Relaxed structures from a DFT study of Mn on Au's site at the top of the slip by 1/6[11-2] on (111) in Au (Fm-3m)

They can include metastable forms and reference structures, such as a clean host or a free molecule. Learned potentials proposed many of the starting structures, and made any amorphous part.

A guest at one site (Au107Mn, net moment 4.5 μB), relaxed in r2SCAN with the slip held:
108
Lattice="8.7494 -5.0515 0 0 10.1029 0 0.802 0.4631 21.5242" pbc="T T T"
Au 5.833 -1.684 1.14
Au 8.767 -1.715 1.14
Mn 1.459 0.842 1.14
Au 4.34 0.842 1.14
Au 7.291 0.842 1.14
Au 2.899 3.338 1.14
Au 5.833 3.368 1.14
Au 8.767 3.398 1.14
Au 1.458 5.893 1.14
Au 4.374 5.894 1.14
Au 7.326 5.893 1.14
Au 2.899 8.45 1.14
Au 8.766 -3.377 3.491
Au 4.38 -0.845 3.525
Au 7.293 -0.844 3.516
Au 2.9 1.674 3.49
Au 5.83 1.683 3.515
Au 8.751 1.687 3.515
Au 1.458 4.216 3.525
Au 4.373 4.207 3.515
Au 7.286 4.206 3.526
Au 2.915 6.738 3.516
Au 5.836 6.735 3.515
Au 1.458 9.28 3.491
Au 7.29 -2.524 5.9
Au 2.914 0.001 5.895
Au 5.832 0.002 5.903
Au 8.748 -0.001 5.902
Au 1.458 2.523 5.895
Au 4.376 2.527 5.9
Au 7.293 2.525 5.902
Au 2.917 5.05 5.903
Au 5.833 5.053 5.902
Au 8.753 5.053 5.895
Au 1.459 7.575 5.9
Au 4.373 7.576 5.902
Au 5.83 -1.683 8.295
Au 8.749 -1.684 8.289
Au 1.458 0.842 8.288
Au 4.374 0.843 8.289
Au 7.29 0.842 8.294
Au 2.917 3.367 8.289
Au 5.837 3.37 8.296
Au 8.751 3.368 8.289
Au 1.457 5.89 8.295
Au 4.375 5.892 8.294
Au 7.292 5.895 8.289
Au 2.916 8.419 8.289
Au 6.635 -2.904 10.746
Au 2.26 -0.377 10.744
Au 5.175 -0.377 10.747
Au 8.093 -0.38 10.747
Au 0.803 2.146 10.744
Au 3.717 2.146 10.744
Au 6.635 2.148 10.749
Au 2.261 4.671 10.747
Au 5.178 4.672 10.749
Au 8.094 4.673 10.744
Au 0.802 7.198 10.746
Au 3.717 7.199 10.747
Au 5.178 -2.062 13.137
Au 8.095 -2.065 13.136
Au 0.801 0.463 13.138
Au 3.718 0.464 13.14
Au 6.635 0.462 13.137
Au 2.26 2.988 13.14
Au 5.174 2.987 13.137
Au 8.093 2.99 13.138
Au 0.803 5.515 13.137
Au 3.718 5.515 13.137
Au 6.636 5.514 13.138
Au 2.26 8.043 13.136
Au 8.094 -3.747 15.522
Au 3.719 -1.22 15.521
Au 6.637 -1.222 15.517
Au 2.26 1.305 15.523
Au 5.176 1.305 15.523
Au 8.093 1.305 15.518
Au 0.803 3.831 15.521
Au 3.718 3.831 15.523
Au 6.632 3.829 15.517
Au 2.26 6.359 15.517
Au 5.176 6.356 15.518
Au 0.802 8.884 15.522
Au 6.636 -2.906 17.901
Au 2.26 -0.376 17.909
Au 5.178 -0.38 17.903
Au 8.095 -0.378 17.901
Au 0.804 2.146 17.909
Au 3.715 2.145 17.909
Au 6.635 2.145 17.902
Au 2.26 4.674 17.903
Au 5.175 4.673 17.902
Au 8.092 4.672 17.903
Au 0.801 7.2 17.901
Au 3.72 7.2 17.901
Au 5.175 -2.06 20.288
Au 8.088 -2.06 20.278
Au 0.819 0.473 20.313
Au 3.702 0.473 20.313
Au 6.631 0.464 20.288
Au 2.26 2.97 20.313
Au 5.182 2.992 20.278
Au 8.095 2.991 20.288
Au 0.803 5.512 20.288
Au 3.717 5.511 20.288
Au 6.638 5.515 20.288
Au 2.26 8.034 20.278

A guest at one site (Au107Mn, net moment 4.6 μB), relaxed in r2SCAN with the slip held:
108
Lattice="8.7494 -5.0515 0 0 10.1029 0 0.802 0.4631 21.5242" pbc="T T T"
Au 5.834 -1.685 1.136
Au 8.75 -1.684 1.143
Au 1.458 0.842 1.146
Au 4.374 0.841 1.143
Au 7.291 0.842 1.139
Au 2.916 3.367 1.143
Au 5.831 3.366 1.139
Au 8.749 3.37 1.145
Au 1.458 5.895 1.136
Au 4.375 5.893 1.139
Au 7.293 5.892 1.145
Au 2.917 8.42 1.143
Au 8.752 -3.37 3.533
Au 4.376 -0.843 3.524
Au 7.293 -0.842 3.52
Au 2.915 1.683 3.53
Au 5.832 1.682 3.522
Au 8.748 1.686 3.522
Au 1.458 4.212 3.524
Au 4.373 4.21 3.522
Au 7.29 4.209 3.528
Au 2.917 6.737 3.52
Au 5.834 6.733 3.522
Au 1.457 9.264 3.533
Au 7.285 -2.523 5.9
Au 2.902 0.011 5.932
Au 5.83 -0.002 5.907
Au 8.75 -0.002 5.907
Au 1.461 2.508 5.932
Au 4.381 2.529 5.903
Au 7.291 2.527 5.908
Au 2.914 5.05 5.907
Au 5.834 5.051 5.908
Au 8.767 5.061 5.944
Au 1.458 7.571 5.9
Au 4.373 7.579 5.907
Au 5.831 -1.682 8.294
Au 8.766 -1.714 8.288
Mn 1.456 0.84 8.291
Au 4.336 0.841 8.296
Au 7.291 0.842 8.292
Au 2.896 3.334 8.296
Au 5.835 3.369 8.294
Au 8.775 3.395 8.294
Au 1.459 5.891 8.294
Au 4.375 5.893 8.292
Au 7.327 5.902 8.294
Au 2.898 8.449 8.288
Au 6.632 -2.904 10.746
Au 2.253 -0.364 10.705
Au 5.181 -0.381 10.747
Au 8.094 -0.384 10.739
Au 0.811 2.133 10.705
Au 3.712 2.143 10.748
Au 6.634 2.147 10.743
Au 2.261 4.678 10.747
Au 5.176 4.671 10.743
Au 8.102 4.677 10.741
Au 0.801 7.196 10.746
Au 3.714 7.201 10.739
Au 5.175 -2.064 13.135
Au 8.091 -2.061 13.136
Au 0.808 0.467 13.127
Au 3.716 0.458 13.132
Au 6.636 0.465 13.136
Au 2.255 2.99 13.132
Au 5.174 2.987 13.13
Au 8.095 2.992 13.133
Au 0.8 5.514 13.135
Au 3.72 5.515 13.136
Au 6.638 5.515 13.133
Au 2.261 8.038 13.136
Au 8.094 -3.747 15.515
Au 3.717 -1.22 15.516
Au 6.631 -1.219 15.521
Au 2.261 1.305 15.514
Au 5.178 1.307 15.517
Au 8.093 1.305 15.518
Au 0.802 3.83 15.516
Au 3.721 3.831 15.517
Au 6.634 3.83 15.514
Au 2.26 6.353 15.521
Au 5.177 6.356 15.518
Au 0.802 8.883 15.515
Au 6.635 -2.904 17.9
Au 2.26 -0.378 17.897
Au 5.174 -0.378 17.901
Au 8.093 -0.379 17.9
Au 0.802 2.146 17.897
Au 3.717 2.146 17.897
Au 6.636 2.148 17.901
Au 2.26 4.67 17.901
Au 5.178 4.672 17.901
Au 8.094 4.673 17.897
Au 0.802 7.198 17.9
Au 3.718 7.198 17.9
Au 5.177 -2.062 20.282
Au 8.095 -2.065 20.282
Au 0.802 0.463 20.284
Au 3.717 0.464 20.285
Au 6.635 0.463 20.281
Au 2.26 2.987 20.285
Au 5.175 2.988 20.282
Au 8.093 2.99 20.283
Au 0.803 5.514 20.282
Au 3.718 5.515 20.281
Au 6.636 5.514 20.283
Au 2.259 8.043 20.282

A guest at one site (Au107Mn, net moment 4.6 μB), relaxed in r2SCAN with the slip held:
108
Lattice="8.7494 -5.0515 0 0 10.1029 0 0.802 0.4631 21.5242" pbc="T T T"
Au 5.834 -1.683 1.14
Au 8.75 -1.686 1.14
Au 1.457 0.841 1.144
Au 4.375 0.845 1.149
Au 7.292 0.841 1.143
Au 2.919 3.366 1.149
Au 5.829 3.366 1.148
Au 8.75 3.366 1.141
Au 1.46 5.894 1.14
Au 4.374 5.895 1.143
Au 7.29 5.894 1.141
Au 2.915 8.421 1.14
Au 8.753 -3.367 3.527
Au 4.375 -0.848 3.518
Au 7.289 -0.839 3.526
Au 8.745 1.684 3.527
Au 1.453 4.213 3.518
Au 7.296 4.212 3.517
Au 2.918 6.732 3.526
Au 5.831 6.732 3.527
Au 1.461 9.264 3.527
Au 2.935 1.694 3.556
Au 5.816 1.693 3.553
Au 4.375 4.19 3.553
Au 7.29 -2.525 5.901
Au 2.934 0.03 5.903
Au 5.813 0.031 5.905
Au 8.748 0 5.903
Au 1.493 2.525 5.903
Mn 4.38 2.529 5.913
Au 7.256 2.525 5.904
Au 2.933 5.019 5.905
Au 5.815 5.022 5.904
Au 8.749 5.051 5.902
Au 1.459 7.576 5.901
Au 4.374 7.576 5.903
Au 5.831 -1.68 8.287
Au 8.753 -1.683 8.285
Au 1.449 0.837 8.299
Au 7.294 0.839 8.299
Au 4.37 0.861 8.264
Au 2.931 3.354 8.264
Au 5.825 3.363 8.265
Au 8.751 3.365 8.284
Au 1.461 5.89 8.287
Au 4.373 5.897 8.299
Au 7.29 5.896 8.284
Au 2.919 8.422 8.285
Au 6.635 -2.905 10.742
Au 2.262 -0.381 10.747
Au 5.179 -0.378 10.743
Au 8.096 -0.379 10.746
Au 0.801 2.15 10.747
Au 3.715 2.145 10.736
Au 6.632 2.149 10.743
Au 2.262 4.674 10.743
Au 5.177 4.669 10.743
Au 8.091 4.672 10.739
Au 0.801 7.199 10.742
Au 3.719 7.201 10.746
Au 5.177 -2.065 13.137
Au 8.092 -2.063 13.137
Au 0.801 0.462 13.134
Au 3.719 0.464 13.133
Au 6.635 0.462 13.136
Au 2.262 2.989 13.133
Au 5.177 2.989 13.131
Au 8.094 2.989 13.134
Au 0.801 5.516 13.137
Au 3.718 5.515 13.136
Au 6.636 5.515 13.134
Au 2.26 8.039 13.137
Au 8.095 -3.747 15.519
Au 3.719 -1.221 15.517
Au 6.634 -1.221 15.52
Au 2.261 1.306 15.515
Au 5.177 1.307 15.516
Au 8.091 1.306 15.519
Au 0.802 3.831 15.517
Au 3.72 3.83 15.516
Au 6.635 3.83 15.516
Au 2.26 6.356 15.52
Au 5.176 6.354 15.519
Au 0.802 8.884 15.519
Au 6.635 -2.905 17.9
Au 2.26 -0.378 17.9
Au 5.176 -0.376 17.9
Au 8.094 -0.378 17.9
Au 0.803 2.146 17.9
Au 3.718 2.147 17.902
Au 6.634 2.148 17.903
Au 2.262 4.67 17.9
Au 5.177 4.671 17.903
Au 8.091 4.671 17.9
Au 0.802 7.198 17.9
Au 3.72 7.199 17.9
Au 5.176 -2.06 20.28
Au 8.093 -2.063 20.281
Au 0.8 0.462 20.28
Au 3.718 0.465 20.286
Au 6.635 0.464 20.285
Au 2.261 2.988 20.286
Au 5.177 2.989 20.287
Au 8.093 2.989 20.286
Au 0.804 5.513 20.28
Au 3.719 5.514 20.285
Au 6.635 5.514 20.286
Au 2.26 8.04 20.281

A guest at one site (Au107Mn, net moment 4.5 μB), relaxed in r2SCAN with the slip held:
108
Lattice="8.7494 -5.0515 0 0 10.1029 0 0.802 0.4631 21.5242" pbc="T T T"
Au 5.831 -1.681 1.145
Au 8.744 -1.681 1.136
Au 7.288 0.842 1.145
Au 5.838 3.371 1.135
Au 8.752 3.37 1.145
Au 1.459 5.89 1.145
Au 4.373 5.89 1.145
Au 7.295 5.894 1.145
Au 2.916 8.413 1.136
Au 1.475 0.852 1.171
Au 4.358 0.851 1.171
Au 2.916 3.349 1.171
Au 8.784 -3.368 3.521
Au 4.357 -0.811 3.522
Au 7.291 -0.842 3.521
Mn 2.917 1.684 3.524
Au 5.798 1.684 3.521
Au 8.749 1.684 3.521
Au 1.476 4.179 3.522
Au 4.357 4.179 3.521
Au 7.291 4.21 3.521
Au 2.916 6.735 3.521
Au 5.833 6.735 3.521
Au 1.476 9.291 3.521
Au 7.294 -2.526 5.896
Au 2.917 0.019 5.873
Au 5.838 -0.003 5.907
Au 8.751 -0.003 5.898
Au 1.475 2.517 5.873
Au 4.359 2.517 5.873
Au 7.288 2.525 5.897
Au 5.831 5.049 5.897
Au 8.745 5.049 5.908
Au 2.916 5.058 5.907
Au 1.459 7.58 5.896
Au 4.373 7.58 5.898
Au 5.829 -1.685 8.292
Au 8.746 -1.684 8.29
Au 1.463 0.845 8.285
Au 4.373 0.843 8.285
Au 7.29 0.844 8.293
Au 2.917 3.365 8.285
Au 5.838 3.37 8.29
Au 8.752 3.367 8.291
Au 1.456 5.891 8.292
Au 4.376 5.891 8.293
Au 7.292 5.896 8.291
Au 2.914 8.416 8.29
Au 6.636 -2.904 10.747
Au 2.259 -0.379 10.743
Au 5.175 -0.379 10.744
Au 8.093 -0.376 10.748
Au 0.802 2.146 10.743
Au 3.719 2.147 10.742
Au 6.635 2.146 10.747
Au 2.26 4.671 10.744
Au 5.176 4.673 10.747
Au 8.091 4.671 10.746
Au 0.803 7.199 10.747
Au 3.721 7.197 10.748
Au 5.176 -2.063 13.138
Au 8.093 -2.062 13.136
Au 0.803 0.464 13.134
Au 3.719 0.465 13.134
Au 6.633 0.463 13.138
Au 2.262 2.988 13.134
Au 5.176 2.988 13.135
Au 8.093 2.99 13.138
Au 0.802 5.514 13.138
Au 3.717 5.513 13.138
Au 6.636 5.514 13.138
Au 2.261 8.04 13.136
Au 8.094 -3.747 15.519
Au 3.718 -1.218 15.518
Au 6.636 -1.22 15.519
Au 2.26 1.305 15.52
Au 5.176 1.305 15.522
Au 8.093 1.305 15.519
Au 0.804 3.829 15.518
Au 3.718 3.83 15.522
Au 6.633 3.829 15.519
Au 2.261 6.357 15.519
Au 5.176 6.356 15.519
Au 0.802 8.883 15.519
Au 6.635 -2.905 17.899
Au 2.26 -0.378 17.904
Au 5.177 -0.378 17.903
Au 8.095 -0.38 17.898
Au 0.803 2.146 17.904
Au 3.718 2.147 17.905
Au 6.635 2.147 17.905
Au 2.261 4.673 17.903
Au 5.176 4.672 17.905
Au 8.091 4.671 17.898
Au 0.802 7.198 17.899
Au 3.718 7.201 17.898
Au 5.178 -2.061 20.283
Au 8.094 -2.065 20.282
Au 0.801 0.462 20.285
Au 3.719 0.466 20.291
Au 6.636 0.462 20.285
Au 2.263 2.987 20.291
Au 5.173 2.987 20.291
Au 8.093 2.987 20.284
Au 0.804 5.515 20.283
Au 3.718 5.516 20.285
Au 6.634 5.515 20.284
Au 2.259 8.042 20.282

A guest at one site (Au107Mn, net moment 4.5 μB), relaxed in r2SCAN with the slip held:
108
Lattice="8.7494 -5.0515 0 0 10.1029 0 0.802 0.4631 21.5242" pbc="T T T"
Au 5.835 -1.686 1.134
Au 8.75 -1.678 1.144
Au 1.441 0.832 1.108
Au 4.371 0.841 1.134
Au 7.293 0.845 1.134
Au 2.914 3.365 1.134
Au 5.828 3.365 1.144
Au 8.749 3.387 1.109
Au 1.457 5.896 1.134
Au 4.378 5.893 1.134
Au 7.308 5.884 1.109
Au 2.922 8.416 1.144
Au 8.749 -3.37 3.513
Au 4.374 -0.84 3.521
Au 7.29 -0.843 3.52
Au 2.918 1.685 3.518
Au 5.834 1.683 3.52
Au 8.75 1.682 3.518
Au 1.46 4.208 3.521
Au 4.375 4.211 3.52
Au 7.294 4.211 3.513
Au 2.915 6.735 3.52
Au 5.831 6.736 3.518
Au 1.456 9.262 3.513
Au 7.291 -2.527 5.9
Au 2.915 0.001 5.899
Au 5.833 0 5.904
Au 8.75 -0.003 5.905
Au 1.458 2.524 5.899
Au 4.377 2.527 5.905
Au 7.291 2.526 5.899
Au 2.917 5.052 5.904
Au 5.833 5.052 5.899
Au 8.75 5.052 5.899
Au 1.457 7.578 5.9
Au 4.373 7.579 5.905
Au 5.832 -1.685 8.293
Au 8.749 -1.687 8.294
Au 1.459 0.843 8.291
Au 4.375 0.842 8.292
Au 7.292 0.842 8.294
Au 2.917 3.367 8.292
Au 5.835 3.369 8.293
Au 8.749 3.369 8.29
Au 1.457 5.893 8.293
Au 4.375 5.894 8.294
Au 7.292 5.892 8.29
Au 2.914 8.42 8.294
Au 6.637 -2.906 10.746
Au 5.176 -0.38 10.746
Au 8.095 -0.379 10.747
Au 3.717 2.146 10.747
Au 6.635 2.147 10.748
Au 2.26 4.673 10.746
Au 5.177 4.672 10.748
Au 8.092 4.672 10.749
Au 0.802 7.201 10.746
Au 3.719 7.2 10.747
Au 2.259 -0.378 10.75
Au 0.802 2.146 10.75
Au 5.179 -2.064 13.135
Au 8.094 -2.063 13.14
Au 0.802 0.463 13.141
Au 3.718 0.463 13.141
Au 6.635 0.463 13.136
Au 2.26 2.989 13.141
Au 5.174 2.987 13.135
Au 8.093 2.99 13.141
Au 0.802 5.517 13.135
Au 3.718 5.515 13.136
Au 6.636 5.514 13.141
Au 2.26 8.041 13.14
Au 8.096 -3.748 15.527
Au 3.72 -1.222 15.522
Au 6.637 -1.22 15.52
Au 2.257 1.303 15.527
Au 5.177 1.303 15.52
Au 8.092 1.306 15.519
Au 0.802 3.832 15.522
Au 3.717 3.832 15.52
Au 6.633 3.83 15.522
Au 2.261 6.358 15.52
Au 5.177 6.355 15.519
Au 0.802 8.885 15.527
Au 6.629 -2.902 17.896
Au 2.244 -0.369 17.931
Au 5.173 -0.378 17.906
Au 8.094 -0.382 17.906
Au 0.802 2.128 17.931
Au 3.724 2.15 17.896
Au 6.637 2.149 17.906
Au 2.259 4.669 17.906
Au 5.18 4.673 17.906
Au 8.11 4.682 17.932
Au 0.802 7.192 17.896
Au 3.717 7.201 17.906
Au 5.177 -2.063 20.282
Au 8.111 -2.094 20.282
Mn 0.802 0.463 20.282
Au 3.684 0.463 20.282
Au 6.635 0.463 20.282
Au 2.243 2.959 20.282
Au 5.177 2.989 20.282
Au 8.11 3.019 20.282
Au 0.802 5.515 20.282
Au 3.718 5.515 20.282
Au 6.67 5.514 20.282
Au 2.242 8.071 20.282
